Relaxed structures from a DFT study of interstitial B at the basal ⟨a⟩ edge dislocation in Ru (P63/mmc)

They can include metastable forms and reference structures, such as a clean host or a free molecule. Learned potentials proposed many of the starting structures, and made any amorphous part.

The defect in the dipole's cell (BRu744), relaxed in PBEsol with the first 494 atoms held:
745
Lattice="41.8698 0 0 0.0729 25.5336 2.3305 0 0 9.3219" pbc="T T T"
Ru 9.901 5.577 0.554
Ru 4.471 1.298 0.74
Ru 15.733 1.311 0.733
Ru 7.262 1.406 0.698
Ru 10.095 1.443 0.69
Ru 12.938 1.419 0.696
Ru 4.173 5.471 0.749
Ru 16.022 5.474 0.738
Ru 7.103 5.578 0.681
Ru 13.245 5.621 0.669
Ru 40.768 1.008 0.784
Ru 1.676 1.15 0.764
Ru 18.534 1.159 0.763
Ru 35.134 4.976 0.785
Ru 24.264 5.072 0.781
Ru 37.849 5.077 0.781
Ru 21.541 5.201 0.775
Ru 40.57 5.202 0.775
Ru 1.43 5.335 0.768
Ru 18.815 5.339 0.767
Ru 8.628 3.496 1.405
Ru 11.547 3.532 1.365
Ru 0.19 3.17 1.537
Ru 20.036 3.173 1.536
Ru 2.963 3.311 1.514
Ru 17.249 3.324 1.504
Ru 5.788 3.47 1.456
Ru 14.428 3.473 1.461
Ru 31.063 7.032 1.546
Ru 25.691 7.139 1.548
Ru 28.376 7.061 1.546
Ru 33.751 7.065 1.547
Ru 36.436 7.144 1.549
Ru 36.339 11.405 1.531
Ru 23.187 11.537 1.545
Ru 38.963 11.541 1.546
Ru 36.548 2.911 1.566
Ru 22.799 3.031 1.552
Ru 39.3 3.033 1.553
Ru 23.013 7.254 1.551
Ru 39.115 7.257 1.551
Ru 20.35 7.39 1.56
Ru 41.782 7.389 1.557
Ru 2.553 7.53 1.575
Ru 17.712 7.539 1.58
Ru 5.15 7.698 1.622
Ru 15.136 7.723 1.636
Ru 20.576 11.691 1.563
Ru 41.578 11.687 1.561
Ru 2.316 11.837 1.58
Ru 17.971 11.848 1.583
Ru 4.92 11.984 1.602
Ru 15.368 11.998 1.605
Ru 7.533 12.089 1.621
Ru 10.146 12.115 1.636
Ru 12.755 12.094 1.623
Ru 41.43 16 1.55
Ru 2.19 16.139 1.56
Ru 18.112 16.15 1.561
Ru 4.835 16.262 1.568
Ru 7.493 16.35 1.574
Ru 15.468 16.273 1.569
Ru 10.153 16.38 1.577
Ru 12.812 16.356 1.575
Ru 7.663 7.888 1.708
Ru 12.62 7.874 1.74
Ru 10.159 7.818 1.769
Ru 11.422 5.6 2.842
Ru 8.68 5.588 2.918
Ru 8.665 1.425 3.028
Ru 11.523 1.447 3.008
Ru 14.332 1.374 3.049
Ru 5.598 5.536 3.048
Ru 39.378 0.937 3.123
Ru 0.287 1.079 3.105
Ru 19.927 1.083 3.104
Ru 3.072 1.224 3.084
Ru 17.135 1.235 3.081
Ru 5.876 1.366 3.051
Ru 33.775 4.941 3.117
Ru 25.622 5.018 3.114
Ru 36.492 5.023 3.114
Ru 22.904 5.135 3.109
Ru 39.209 5.138 3.109
Ru 0.062 5.268 3.103
Ru 20.179 5.269 3.102
Ru 2.804 5.402 3.094
Ru 17.424 5.408 3.087
Ru 14.637 5.551 3.055
Ru 28.409 9.181 3.082
Ru 31.069 9.156 3.08
Ru 33.728 9.185 3.083
Ru 25.753 9.265 3.088
Ru 36.386 9.271 3.089
Ru 23.11 9.389 3.096
Ru 39.031 9.393 3.096
Ru 20.483 9.535 3.108
Ru 41.662 9.532 3.106
Ru 2.405 9.682 3.123
Ru 17.877 9.694 3.126
Ru 38.906 13.695 3.076
Ru 20.646 13.848 3.094
Ru 41.514 13.845 3.095
Ru 2.259 13.991 3.11
Ru 18.035 14.002 3.112
Ru 4.883 14.128 3.126
Ru 15.413 14.139 3.127
Ru 7.516 14.218 3.138
Ru 12.781 14.225 3.141
Ru 10.149 14.255 3.145
Ru 41.309 18.143 3.099
Ru 2.106 18.274 3.105
Ru 18.208 18.285 3.106
Ru 4.784 18.389 3.108
Ru 15.529 18.399 3.109
Ru 7.47 18.469 3.11
Ru 10.157 18.503 3.111
Ru 12.845 18.476 3.11
Ru 41.029 22.362 3.119
Ru 1.918 22.499 3.104
Ru 18.419 22.509 3.104
Ru 4.67 22.621 3.091
Ru 15.664 22.633 3.09
Ru 7.418 22.709 3.08
Ru 10.166 22.745 3.076
Ru 12.916 22.717 3.08
Ru 4.992 9.849 3.151
Ru 15.295 9.866 3.158
Ru 7.577 9.971 3.202
Ru 10.145 9.992 3.228
Ru 12.716 9.982 3.209
Ru 10.095 3.496 3.707
Ru 12.965 3.523 3.729
Ru 4.374 3.387 3.818
Ru 15.847 3.402 3.819
Ru 7.219 3.535 3.766
Ru 6.004 24.78 3.836
Ru 14.339 24.794 3.835
Ru 8.776 24.852 3.818
Ru 11.563 24.857 3.816
Ru 37.924 2.969 3.89
Ru 21.42 3.101 3.875
Ru 40.679 3.101 3.876
Ru 1.574 3.241 3.858
Ru 18.645 3.248 3.851
Ru 29.719 7.038 3.877
Ru 32.407 7.041 3.877
Ru 27.032 7.095 3.877
Ru 35.094 7.098 3.878
Ru 24.351 7.192 3.88
Ru 37.776 7.198 3.88
Ru 21.679 7.32 3.885
Ru 40.451 7.322 3.884
Ru 1.236 7.458 3.894
Ru 19.028 7.463 3.896
Ru 3.858 7.61 3.922
Ru 16.419 7.627 3.931
Ru 37.652 11.47 3.869
Ru 21.881 11.614 3.884
Ru 40.271 11.614 3.884
Ru 1.012 11.762 3.901
Ru 19.273 11.769 3.903
Ru 3.618 11.914 3.922
Ru 16.671 11.926 3.925
Ru 6.225 12.043 3.942
Ru 14.065 12.057 3.946
Ru 40.121 15.926 3.873
Ru 0.873 16.07 3.886
Ru 19.427 16.079 3.886
Ru 3.511 16.205 3.895
Ru 16.792 16.215 3.895
Ru 6.163 16.311 3.901
Ru 14.141 16.321 3.902
Ru 8.823 16.374 3.906
Ru 11.482 16.376 3.906
Ru 0.649 20.329 3.881
Ru 3.369 20.455 3.876
Ru 16.955 20.466 3.876
Ru 6.086 20.557 3.871
Ru 8.803 20.618 3.868
Ru 11.521 20.618 3.868
Ru 14.239 20.567 3.871
Ru 0.451 24.524 3.873
Ru 19.899 24.53 3.872
Ru 3.228 24.663 3.855
Ru 17.116 24.674 3.852
Ru 6.408 7.809 3.983
Ru 13.884 7.835 4.021
Ru 8.841 12.116 3.961
Ru 11.449 12.112 3.962
Ru 8.9 7.882 4.086
Ru 11.399 7.853 4.086
Ru 10.269 5.571 5.209
Ru 13.051 5.58 5.301
Ru 40.768 1.008 5.445
Ru 1.677 1.151 5.426
Ru 18.533 1.158 5.423
Ru 4.471 1.296 5.399
Ru 15.732 1.314 5.398
Ru 7.263 1.408 5.362
Ru 10.099 1.441 5.35
Ru 12.938 1.415 5.354
Ru 35.133 4.976 5.447
Ru 24.264 5.072 5.442
Ru 37.85 5.078 5.442
Ru 21.542 5.2 5.436
Ru 40.57 5.203 5.437
Ru 1.424 5.335 5.429
Ru 18.805 5.34 5.428
Ru 4.2 5.466 5.408
Ru 16.055 5.485 5.403
Ru 6.974 5.611 5.356
Ru 27.08 9.217 5.416
Ru 29.738 9.161 5.411
Ru 32.398 9.161 5.412
Ru 35.058 9.222 5.416
Ru 24.429 9.324 5.422
Ru 37.711 9.328 5.423
Ru 21.794 9.461 5.431
Ru 40.349 9.462 5.431
Ru 1.101 9.605 5.444
Ru 19.177 9.613 5.447
Ru 40.21 13.77 5.416
Ru 0.951 13.918 5.433
Ru 19.341 13.926 5.434
Ru 3.57 14.062 5.449
Ru 0.77 18.21 5.434
Ru 3.444 18.335 5.437
Ru 16.87 18.346 5.438
Ru 6.126 18.435 5.439
Ru 14.188 18.442 5.44
Ru 8.813 18.493 5.441
Ru 11.502 18.498 5.441
Ru 0.54 22.431 5.442
Ru 3.295 22.563 5.428
Ru 17.041 22.574 5.428
Ru 6.044 22.671 5.416
Ru 8.793 22.734 5.408
Ru 11.54 22.739 5.406
Ru 14.29 22.681 5.415
Ru 3.703 9.761 5.466
Ru 16.585 9.782 5.469
Ru 6.28 9.925 5.505
Ru 14.003 9.938 5.516
Ru 16.725 14.076 5.45
Ru 6.198 14.183 5.463
Ru 8.833 14.246 5.474
Ru 14.098 14.19 5.466
Ru 11.465 14.251 5.474
Ru 8.864 9.995 5.552
Ru 11.425 9.997 5.553
Ru 8.654 3.524 6.037
Ru 5.778 3.46 6.131
Ru 11.563 3.492 6.06
Ru 14.411 3.491 6.104
Ru 10.173 24.868 6.145
Ru 36.549 2.911 6.227
Ru 22.8 3.03 6.213
Ru 39.301 3.033 6.214
Ru 0.189 3.17 6.199
Ru 20.034 3.174 6.195
Ru 2.968 3.313 6.171
Ru 17.253 3.323 6.17
Ru 31.063 7.032 6.207
Ru 25.691 7.139 6.209
Ru 28.375 7.061 6.207
Ru 33.75 7.065 6.208
Ru 36.436 7.144 6.209
Ru 23.013 7.254 6.212
Ru 39.115 7.258 6.212
Ru 20.35 7.39 6.219
Ru 41.782 7.389 6.219
Ru 2.556 7.528 6.234
Ru 17.717 7.541 6.242
Ru 36.338 11.404 6.192
Ru 23.187 11.538 6.206
Ru 38.963 11.541 6.207
Ru 20.576 11.691 6.224
Ru 41.578 11.687 6.222
Ru 2.316 11.837 6.241
Ru 17.971 11.849 6.244
Ru 41.43 15.999 6.211
Ru 2.19 16.139 6.221
Ru 18.112 16.15 6.222
Ru 4.835 16.262 6.229
Ru 7.493 16.349 6.235
Ru 15.468 16.273 6.23
Ru 10.152 16.38 6.238
Ru 12.812 16.356 6.235
Ru 41.158 20.264 6.215
Ru 2.01 20.394 6.209
Ru 18.316 20.404 6.209
Ru 4.727 20.509 6.204
Ru 15.597 20.52 6.204
Ru 7.445 20.594 6.2
Ru 10.162 20.626 6.198
Ru 12.879 20.6 6.2
Ru 40.931 24.453 6.213
Ru 1.84 24.595 6.194
Ru 18.507 24.604 6.193
Ru 4.617 24.726 6.174
Ru 15.727 24.736 6.174
Ru 7.388 24.823 6.159
Ru 12.949 24.831 6.153
Ru 5.148 7.696 6.282
Ru 15.139 7.734 6.302
Ru 4.92 11.984 6.263
Ru 15.369 11.998 6.266
Ru 7.533 12.088 6.28
Ru 10.145 12.115 6.297
Ru 12.755 12.094 6.286
Ru 10.139 7.82 6.431
Ru 7.669 7.877 6.381
Ru 12.633 7.89 6.387
Ru 8.727 5.606 7.514
Ru 11.46 5.591 7.553
Ru 3.073 1.223 7.745
Ru 17.135 1.237 7.741
Ru 5.872 1.363 7.715
Ru 8.673 1.441 7.674
Ru 11.529 1.432 7.689
Ru 14.325 1.382 7.705
Ru 5.578 5.539 7.727
Ru 14.614 5.551 7.693
Ru 28.409 9.181 7.743
Ru 31.068 9.156 7.74
Ru 33.728 9.184 7.744
Ru 25.753 9.266 7.749
Ru 38.906 13.695 7.737
Ru 7.418 22.709 7.742
Ru 10.167 22.744 7.737
Ru 12.915 22.716 7.74
Ru 39.378 0.937 7.785
Ru 0.286 1.079 7.766
Ru 19.926 1.083 7.765
Ru 33.775 4.941 7.779
Ru 25.622 5.018 7.775
Ru 36.492 5.023 7.775
Ru 22.904 5.135 7.77
Ru 39.209 5.138 7.77
Ru 0.06 5.268 7.764
Ru 20.178 5.269 7.763
Ru 2.807 5.401 7.752
Ru 17.427 5.41 7.752
Ru 36.386 9.271 7.75
Ru 23.109 9.389 7.757
Ru 39.031 9.393 7.757
Ru 20.483 9.535 7.768
Ru 41.662 9.532 7.768
Ru 2.405 9.682 7.783
Ru 17.878 9.694 7.788
Ru 4.992 9.846 7.812
Ru 15.296 9.871 7.82
Ru 20.646 13.849 7.755
Ru 41.515 13.844 7.756
Ru 2.259 13.991 7.771
Ru 18.035 14.002 7.772
Ru 4.883 14.127 7.786
Ru 15.413 14.14 7.789
Ru 7.516 14.219 7.8
Ru 12.781 14.225 7.801
Ru 10.149 14.255 7.806
Ru 41.309 18.143 7.761
Ru 2.105 18.275 7.767
Ru 18.207 18.285 7.767
Ru 4.785 18.389 7.769
Ru 15.53 18.399 7.77
Ru 7.469 18.47 7.771
Ru 10.158 18.503 7.772
Ru 12.845 18.476 7.771
Ru 41.028 22.362 7.781
Ru 1.919 22.499 7.765
Ru 18.419 22.508 7.765
Ru 4.671 22.622 7.751
Ru 15.664 22.633 7.752
Ru 7.572 9.978 7.861
Ru 10.147 9.992 7.889
Ru 12.711 9.979 7.872
Ru 7.233 3.523 8.403
Ru 10.09 3.501 8.373
Ru 12.978 3.547 8.415
Ru 21.419 3.101 8.536
Ru 40.678 3.101 8.538
Ru 1.576 3.241 8.517
Ru 18.647 3.249 8.515
Ru 4.365 3.387 8.488
Ru 15.836 3.402 8.469
Ru 29.719 7.039 8.538
Ru 32.407 7.04 8.538
Ru 27.032 7.094 8.539
Ru 35.094 7.1 8.539
Ru 24.351 7.193 8.541
Ru 37.776 7.197 8.541
Ru 21.679 7.32 8.545
Ru 40.451 7.322 8.545
Ru 37.652 11.469 8.53
Ru 21.881 11.613 8.545
Ru 40.271 11.614 8.545
Ru 40.12 15.926 8.534
Ru 0.873 16.071 8.547
Ru 19.428 16.078 8.547
Ru 0.649 20.33 8.542
Ru 3.37 20.455 8.537
Ru 16.956 20.466 8.537
Ru 6.086 20.557 8.532
Ru 8.803 20.615 8.529
Ru 11.521 20.622 8.529
Ru 14.238 20.566 8.532
Ru 0.45 24.524 8.534
Ru 19.899 24.531 8.533
Ru 3.229 24.663 8.515
Ru 17.116 24.675 8.513
Ru 6.003 24.781 8.498
Ru 8.778 24.85 8.479
Ru 14.338 24.793 8.495
Ru 11.565 24.858 8.479
Ru 37.923 2.969 8.551
Ru 1.237 7.458 8.554
Ru 19.03 7.463 8.559
Ru 3.858 7.607 8.583
Ru 16.42 7.631 8.595
Ru 1.012 11.762 8.562
Ru 19.273 11.769 8.564
Ru 3.618 11.912 8.583
Ru 16.671 11.928 8.587
Ru 6.224 12.047 8.604
Ru 8.841 12.112 8.62
Ru 11.449 12.118 8.625
Ru 14.064 12.053 8.607
Ru 3.511 16.204 8.556
Ru 16.792 16.216 8.557
Ru 6.163 16.312 8.562
Ru 14.141 16.32 8.564
Ru 8.823 16.373 8.567
Ru 11.483 16.377 8.567
Ru 6.411 7.811 8.66
Ru 13.888 7.837 8.66
Ru 8.905 7.877 8.739
Ru 11.405 7.865 8.753
Ru 27.08 9.218 10.076
Ru 29.738 9.159 10.072
Ru 32.398 9.162 10.073
Ru 35.058 9.221 10.077
Ru 24.429 9.323 10.083
Ru 37.71 9.328 10.084
Ru 21.794 9.461 10.093
Ru 40.349 9.461 10.092
Ru 1.102 9.605 10.105
Ru 19.177 9.613 10.107
Ru 3.701 9.763 10.126
Ru 16.581 9.779 10.133
Ru 40.21 13.77 10.077
Ru 0.951 13.918 10.094
Ru 19.341 13.926 10.095
Ru 3.57 14.063 10.11
Ru 16.725 14.075 10.112
Ru 6.198 14.181 10.124
Ru 8.833 14.248 10.134
Ru 11.465 14.249 10.136
Ru 14.098 14.192 10.126
Ru 0.77 18.21 10.094
Ru 3.444 18.335 10.098
Ru 16.87 18.346 10.099
Ru 6.126 18.434 10.101
Ru 14.188 18.444 10.101
Ru 8.813 18.495 10.102
Ru 11.502 18.497 10.102
Ru 0.54 22.431 10.102
Ru 3.295 22.563 10.089
Ru 17.041 22.575 10.089
Ru 6.044 22.671 10.077
Ru 8.793 22.735 10.068
Ru 11.541 22.739 10.069
Ru 14.289 22.68 10.076
Ru 6.283 9.923 10.167
Ru 14.004 9.938 10.177
Ru 8.863 10.001 10.21
Ru 11.424 9.991 10.218
Ru 4.617 24.724 10.837
Ru 15.725 24.739 10.833
Ru 7.392 24.823 10.816
Ru 12.953 24.833 10.817
Ru 10.167 24.869 10.807
Ru 41.159 20.264 10.876
Ru 2.01 20.394 10.87
Ru 18.316 20.404 10.87
Ru 4.728 20.509 10.865
Ru 15.597 20.52 10.865
Ru 7.445 20.593 10.861
Ru 10.162 20.626 10.859
Ru 12.88 20.6 10.861
Ru 40.932 24.453 10.874
Ru 1.84 24.595 10.855
Ru 18.506 24.604 10.854
Ru 29.667 0.641 0.819
Ru 26.893 0.721 0.806
Ru 32.456 0.675 0.812
Ru 35.229 0.765 0.808
Ru 24.105 0.863 0.798
Ru 38.002 0.88 0.797
Ru 21.319 1.01 0.782
Ru 29.699 4.913 0.783
Ru 32.414 4.913 0.785
Ru 26.986 4.962 0.783
Ru 28.437 11.301 1.521
Ru 31.069 11.271 1.519
Ru 33.708 11.315 1.526
Ru 25.804 11.397 1.533
Ru 28.499 15.541 1.471
Ru 31.046 15.503 1.47
Ru 33.631 15.566 1.501
Ru 25.912 15.661 1.515
Ru 36.207 15.712 1.523
Ru 23.334 15.841 1.537
Ru 38.808 15.854 1.54
Ru 28.312 2.797 1.57
Ru 31.053 2.774 1.571
Ru 33.801 2.826 1.567
Ru 25.563 2.897 1.561
Ru 20.731 16.002 1.552
Ru 29.743 19.854 2.209
Ru 30.999 17.645 2.92
Ru 28.453 13.427 3.045
Ru 31.072 13.397 3.041
Ru 28.578 17.639 2.953
Ru 33.51 17.676 3.015
Ru 26.057 17.803 3.024
Ru 28.286 0.669 3.148
Ru 33.841 0.72 3.144
Ru 25.504 0.788 3.136
Ru 36.616 0.821 3.134
Ru 22.713 0.937 3.12
Ru 28.342 4.928 3.113
Ru 31.056 4.901 3.115
Ru 33.686 13.447 3.054
Ru 25.843 13.529 3.059
Ru 36.295 13.558 3.063
Ru 23.245 13.687 3.077
Ru 36.045 17.87 3.067
Ru 23.489 17.999 3.082
Ru 38.662 18.003 3.089
Ru 20.861 18.148 3.097
Ru 23.951 22.22 3.139
Ru 38.29 22.232 3.129
Ru 21.174 22.369 3.116
Ru 31.059 0.641 3.152
Ru 32.715 21.999 3.182
Ru 26.752 22.051 3.169
Ru 35.511 22.105 3.161
Ru 29.726 22.037 3.314
Ru 29.753 11.285 3.849
Ru 29.777 15.517 3.784
Ru 32.348 15.514 3.816
Ru 27.191 15.568 3.826
Ru 34.925 15.632 3.845
Ru 26.938 2.841 3.896
Ru 29.683 2.78 3.904
Ru 32.426 2.793 3.902
Ru 35.177 2.869 3.896
Ru 24.184 2.96 3.886
Ru 27.119 11.335 3.858
Ru 32.39 11.283 3.854
Ru 35.025 11.356 3.861
Ru 24.492 11.458 3.87
Ru 24.623 15.753 3.857
Ru 37.509 15.782 3.863
Ru 22.035 15.924 3.875
Ru 34.315 19.958 3.939
Ru 25.129 20.052 3.904
Ru 37.097 20.072 3.898
Ru 22.382 20.2 3.887
Ru 39.811 20.194 3.889
Ru 19.67 20.339 3.882
Ru 31.191 24.071 3.937
Ru 33.991 24.143 3.922
Ru 25.486 24.224 3.906
Ru 36.783 24.26 3.903
Ru 22.68 24.383 3.887
Ru 39.555 24.39 3.889
Ru 27.849 19.875 3.977
Ru 31.576 19.898 4.044
Ru 28.279 24.073 3.951
Ru 29.754 17.631 5.279
Ru 32.255 17.629 5.286
Ru 27.297 17.682 5.318
Ru 21.319 1.011 5.443
Ru 29.699 4.908 5.446
Ru 32.414 4.914 5.447
Ru 26.985 4.964 5.444
Ru 29.762 13.401 5.372
Ru 32.378 13.41 5.381
Ru 27.147 13.467 5.385
Ru 34.991 13.499 5.391
Ru 24.542 13.605 5.398
Ru 37.597 13.627 5.403
Ru 21.944 13.767 5.416
Ru 34.765 17.774 5.372
Ru 24.776 17.907 5.394
Ru 37.351 17.937 5.41
Ru 22.175 18.076 5.421
Ru 39.982 18.07 5.428
Ru 19.535 18.217 5.433
Ru 19.794 22.441 5.44
Ru 29.67 0.637 5.481
Ru 26.895 0.717 5.471
Ru 32.448 0.672 5.485
Ru 35.229 0.769 5.468
Ru 24.106 0.862 5.458
Ru 38.003 0.88 5.458
Ru 34.104 22.047 5.513
Ru 25.357 22.138 5.484
Ru 36.905 22.169 5.468
Ru 22.56 22.294 5.456
Ru 39.664 22.297 5.451
Ru 28.26 21.926 5.566
Ru 31.258 21.993 5.553
Ru 28.484 15.534 6.127
Ru 31.056 15.511 6.119
Ru 28.312 2.797 6.231
Ru 31.053 2.772 6.233
Ru 33.8 2.825 6.229
Ru 25.563 2.895 6.222
Ru 28.435 11.305 6.184
Ru 31.071 11.276 6.181
Ru 33.708 11.314 6.187
Ru 25.804 11.393 6.195
Ru 33.63 15.568 6.164
Ru 25.906 15.655 6.177
Ru 36.212 15.709 6.186
Ru 23.332 15.841 6.197
Ru 38.808 15.854 6.2
Ru 20.731 16.002 6.212
Ru 35.727 20.011 6.238
Ru 23.764 20.13 6.223
Ru 38.449 20.133 6.223
Ru 21.025 20.271 6.215
Ru 26.91 24.133 6.248
Ru 35.389 24.202 6.24
Ru 24.082 24.306 6.225
Ru 38.169 24.324 6.226
Ru 21.29 24.458 6.21
Ru 26.495 19.97 6.266
Ru 32.842 19.955 6.324
Ru 29.733 24.048 6.271
Ru 32.59 24.104 6.263
Ru 30.094 19.861 6.361
Ru 28.564 17.629 7.574
Ru 30.998 17.603 7.589
Ru 28.459 13.434 7.709
Ru 31.064 13.409 7.705
Ru 33.686 13.446 7.714
Ru 25.845 13.536 7.723
Ru 36.294 13.561 7.727
Ru 23.245 13.686 7.738
Ru 33.505 17.709 7.665
Ru 26.046 17.816 7.699
Ru 36.05 17.867 7.728
Ru 23.485 17.994 7.741
Ru 31.055 0.638 7.811
Ru 28.288 0.662 7.807
Ru 33.839 0.714 7.807
Ru 25.502 0.788 7.797
Ru 36.614 0.819 7.796
Ru 22.714 0.937 7.782
Ru 28.343 4.927 7.775
Ru 31.056 4.903 7.776
Ru 38.661 18.002 7.752
Ru 20.86 18.148 7.759
Ru 26.749 22.05 7.834
Ru 35.522 22.109 7.812
Ru 23.947 22.223 7.798
Ru 38.29 22.234 7.792
Ru 21.173 22.369 7.778
Ru 29.724 21.907 7.887
Ru 32.71 22.028 7.87
Ru 24.184 2.96 8.547
Ru 27.12 11.35 8.517
Ru 29.752 11.28 8.513
Ru 32.388 11.294 8.512
Ru 35.024 11.357 8.521
Ru 24.492 11.459 8.531
Ru 29.769 15.543 8.483
Ru 32.344 15.516 8.471
Ru 27.201 15.591 8.481
Ru 34.918 15.639 8.505
Ru 24.624 15.752 8.517
Ru 37.508 15.781 8.525
Ru 22.036 15.924 8.536
Ru 22.382 20.2 8.548
Ru 39.811 20.194 8.55
Ru 19.67 20.339 8.543
Ru 22.682 24.384 8.548
Ru 39.556 24.391 8.55
Ru 26.94 2.843 8.555
Ru 29.683 2.774 8.563
Ru 32.424 2.795 8.56
Ru 35.176 2.867 8.556
Ru 27.842 19.826 8.573
Ru 31.621 19.806 8.641
Ru 34.354 19.965 8.583
Ru 25.108 20.056 8.571
Ru 37.1 20.073 8.561
Ru 31.149 24.028 8.604
Ru 28.314 24.063 8.594
Ru 34.003 24.149 8.586
Ru 25.48 24.224 8.567
Ru 36.781 24.262 8.564
B 29.723 20.359 9.491
Ru 29.768 18.021 9.814
Ru 29.762 13.411 10.034
Ru 32.375 13.409 10.043
Ru 27.151 13.468 10.047
Ru 34.991 13.498 10.049
Ru 32.236 17.598 9.966
Ru 27.309 17.664 10.01
Ru 34.753 17.793 10.03
Ru 24.544 13.606 10.058
Ru 37.596 13.629 10.064
Ru 21.945 13.768 10.077
Ru 24.786 17.909 10.052
Ru 37.35 17.937 10.073
Ru 22.175 18.073 10.084
Ru 39.98 18.07 10.088
Ru 19.536 18.217 10.094
Ru 25.364 22.138 10.145
Ru 36.906 22.167 10.133
Ru 22.558 22.294 10.117
Ru 39.664 22.298 10.112
Ru 19.795 22.441 10.101
Ru 28.232 21.928 10.214
Ru 31.244 21.918 10.243
Ru 34.103 22.046 10.163
Ru 26.505 19.965 10.924
Ru 35.7 20.021 10.901
Ru 23.766 20.13 10.883
Ru 38.456 20.132 10.884
Ru 21.026 20.271 10.876
Ru 29.734 24.027 10.939
Ru 26.906 24.138 10.904
Ru 32.577 24.087 10.913
Ru 35.386 24.197 10.905
Ru 24.081 24.304 10.887
Ru 38.168 24.323 10.887
Ru 21.29 24.459 10.871
Ru 32.965 19.884 10.972
